Relaxed surfaces of YPd (Pnma)

Miller indices refer to the conventional cell with roughly a = 14.0 Å, b = 4.6 Å, c = 5.5 Å. A slab's termination, or an adsorbate's site, needn't be the most stable one. Unless it was free, the lattice is the bulk crystal's, which may come from another functional.

A (410) slab (32 Pd and 32 Y atoms), relaxed in r2SCAN:
64
Lattice="5.5569 0 0 0 23.0497 0 0 0 24.6292" pbc="T T F"
Pd 1.371 2.464 7.911
Y 1.42 5.426 7.871
Pd 2.534 8.221 7.855
Y 2.512 11.188 7.878
Pd 1.408 13.989 7.911
Y 1.359 16.951 7.871
Pd 0.244 19.746 7.855
Y 0.266 22.713 7.878
Y 4.188 3.018 8.528
Y 5.372 8.796 8.487
Y 4.147 14.543 8.528
Y 2.964 20.321 8.487
Pd 3.101 0.244 8.605
Pd 4.275 6.029 8.622
Pd 5.234 11.769 8.605
Pd 4.061 17.554 8.622
Pd 2.547 4.612 10.397
Pd 1.461 10.383 10.404
Pd 0.231 16.137 10.397
Pd 1.317 21.907 10.404
Y 1.419 1.845 10.635
Y 2.605 7.62 10.592
Y 1.36 13.37 10.635
Y 0.173 19.145 10.592
Y 5.393 5.237 11.22
Y 4.199 11.015 11.23
Y 2.943 16.762 11.22
Y 4.136 22.54 11.23
Pd 5.351 8.237 11.341
Pd 2.984 19.762 11.341
Pd 4.214 2.498 11.398
Pd 4.121 14.022 11.398
Pd 1.436 6.798 13.231
Pd 1.343 18.323 13.231
Pd 2.573 1.059 13.288
Pd 0.206 12.583 13.288
Y 2.614 4.059 13.409
Y 1.358 9.806 13.4
Y 0.164 15.584 13.409
Y 1.42 21.331 13.4
Y 5.383 1.676 14.037
Y 4.197 7.451 13.994
Y 2.952 13.201 14.037
Y 4.138 18.975 13.994
Pd 5.326 4.683 14.232
Pd 4.096 10.438 14.225
Pd 3.01 16.208 14.232
Pd 4.239 21.963 14.225
Pd 1.496 3.266 16.008
Pd 0.322 9.052 16.025
Pd 1.282 14.791 16.008
Pd 2.456 20.577 16.025
Y 2.593 0.5 16.142
Y 1.409 6.277 16.101
Y 0.185 12.025 16.142
Y 1.369 17.802 16.101
Pd 4.149 6.832 16.718
Pd 4.186 18.357 16.718
Pd 5.313 1.075 16.774
Y 4.198 3.869 16.759
Y 3.045 9.633 16.751
Pd 3.023 12.6 16.774
Y 4.137 15.394 16.759
Y 5.291 21.157 16.751

A (101) slab (24 Pd and 24 Y atoms), relaxed in r2SCAN:
48
Lattice="4.5618 0 0 0 15.1398 0 0 0 29.4747" pbc="T T F"
Y 1.14 5.511 8.04
Pd 1.14 10.423 7.966
Y 1.14 1.915 8.211
Y 1.14 13.367 8.32
Y 3.421 8.768 8.512
Pd 3.421 3.815 8.584
Pd 3.421 0.097 8.776
Pd 3.421 11.698 9.079
Pd 1.14 7.578 9.958
Pd 1.14 3.892 10.383
Pd 1.14 0.186 10.55
Y 1.14 10.563 10.711
Y 3.421 5.808 10.814
Y 3.421 2.078 11.007
Y 3.421 13.543 11.221
Pd 3.421 8.74 11.421
Pd 1.14 12.533 12.857
Y 1.14 7.713 13.047
Y 1.14 4.002 13.31
Y 1.14 0.302 13.471
Pd 3.421 5.909 13.729
Y 3.421 10.72 13.65
Pd 3.421 2.153 13.954
Pd 3.421 13.676 14.226
Pd 1.14 9.622 15.249
Pd 1.14 6.005 15.521
Pd 1.14 2.25 15.746
Y 1.14 12.578 15.824
Y 3.421 7.856 16.004
Y 3.421 4.156 16.165
Y 3.421 0.445 16.428
Pd 3.421 10.765 16.618
Pd 1.14 14.559 18.054
Y 1.14 9.755 18.254
Y 1.14 6.081 18.468
Y 1.14 2.35 18.661
Y 3.421 12.735 18.763
Pd 3.421 7.972 18.924
Pd 3.421 4.266 19.091
Pd 3.421 0.58 19.517
Pd 1.14 11.6 20.396
Pd 1.14 8.061 20.699
Pd 1.14 4.343 20.89
Y 1.14 14.53 20.963
Y 3.421 9.931 21.155
Y 3.421 6.243 21.264
Y 3.421 2.647 21.435
Pd 3.421 12.875 21.509

A (001) slab (16 Pd and 16 Y atoms), relaxed in r2SCAN:
32
Lattice="4.5618 0 0 0 14.0831 0 0 0 26.0929" pbc="T T F"
Y 3.421 10.016 7.827
Pd 1.14 11.87 7.953
Pd 1.14 8.478 8.839
Y 3.421 13.533 8.906
Y 3.421 6.575 8.96
Pd 1.14 1.369 9.103
Pd 1.14 4.961 9.986
Y 3.421 3.026 10.051
Pd 3.421 9.045 10.527
Y 1.14 10.985 10.526
Y 1.14 7.462 11.619
Pd 3.421 12.563 11.594
Y 1.14 0.447 11.703
Pd 3.421 5.525 11.684
Pd 3.421 2.109 12.76
Y 1.14 4.009 12.808
Y 3.421 10.074 13.285
Pd 1.14 11.974 13.333
Pd 1.14 8.558 14.409
Y 3.421 13.636 14.39
Pd 1.14 1.52 14.499
Y 3.421 6.621 14.474
Y 3.421 3.098 15.566
Pd 1.14 5.038 15.566
Y 1.14 11.057 16.042
Pd 3.421 9.123 16.107
Pd 3.421 12.715 16.99
Y 1.14 7.508 17.133
Y 1.14 0.551 17.186
Pd 3.421 5.605 17.254
Pd 3.421 2.213 18.14
Y 1.14 4.068 18.266

A (310) slab (32 Pd and 32 Y atoms), relaxed in r2SCAN:
64
Lattice="5.5569 0 0 0 19.6372 0 0 0 28.829" pbc="T T F"
Pd 1.215 3.222 8.076
Y 0.228 0.486 8.269
Y 4.055 3.779 8.549
Pd 0.24 17.178 8.728
Pd 3.051 1.133 8.919
Y 1.354 14.384 9.055
Y 2.96 17.802 9.252
Pd 1.399 11.449 9.508
Pd 4.062 15.076 9.706
Y 2.532 8.633 9.837
Y 4.136 12.076 10.047
Pd 2.552 5.71 10.131
Pd 5.25 9.366 10.521
Y 1.387 2.948 10.778
Y 5.369 6.418 10.84
Pd 1.282 19.589 10.876
Pd 4.227 3.747 11.41
Y 0.161 16.904 11.513
Y 4.114 0.746 11.613
Pd 0.219 13.903 11.657
Pd 2.994 17.645 12.166
Y 1.355 11.204 12.296
Y 2.934 14.659 12.385
Pd 1.476 8.239 12.501
Pd 4.094 11.965 12.979
Y 2.611 5.574 13.106
Y 4.205 8.969 13.234
Pd 2.569 2.591 13.486
Pd 5.357 6.244 13.772
Y 1.418 19.472 13.902
Y 5.383 3.264 14.151
Pd 1.333 16.482 14.229
Pd 4.224 0.539 14.6
Y 0.174 13.757 14.678
Y 4.139 17.186 14.927
Pd 0.199 10.777 15.057
Pd 2.988 14.43 15.343
Y 1.352 8.052 15.595
Y 2.946 11.447 15.723
Pd 1.463 5.056 15.85
Pd 4.081 8.782 16.328
Y 2.623 2.362 16.444
Y 4.202 5.817 16.533
Pd 2.563 19.013 16.663
Pd 5.338 3.118 17.172
Y 1.443 16.274 17.216
Y 5.396 0.117 17.316
Pd 1.33 13.274 17.419
Y 0.188 10.602 17.989
Pd 4.275 17.069 17.953
Y 4.17 14.073 18.051
Pd 0.307 7.654 18.308
Pd 3.005 11.311 18.698
Y 1.42 4.945 18.782
Y 3.025 8.388 18.992
Pd 1.495 1.945 19.123
Pd 4.158 5.572 19.321
Y 2.597 18.856 19.577
Y 4.203 2.637 19.774
Pd 2.506 15.888 19.91
Pd 5.317 19.48 20.101
Y 1.502 13.242 20.28
Y 5.329 16.535 20.56
Pd 4.342 13.799 20.753
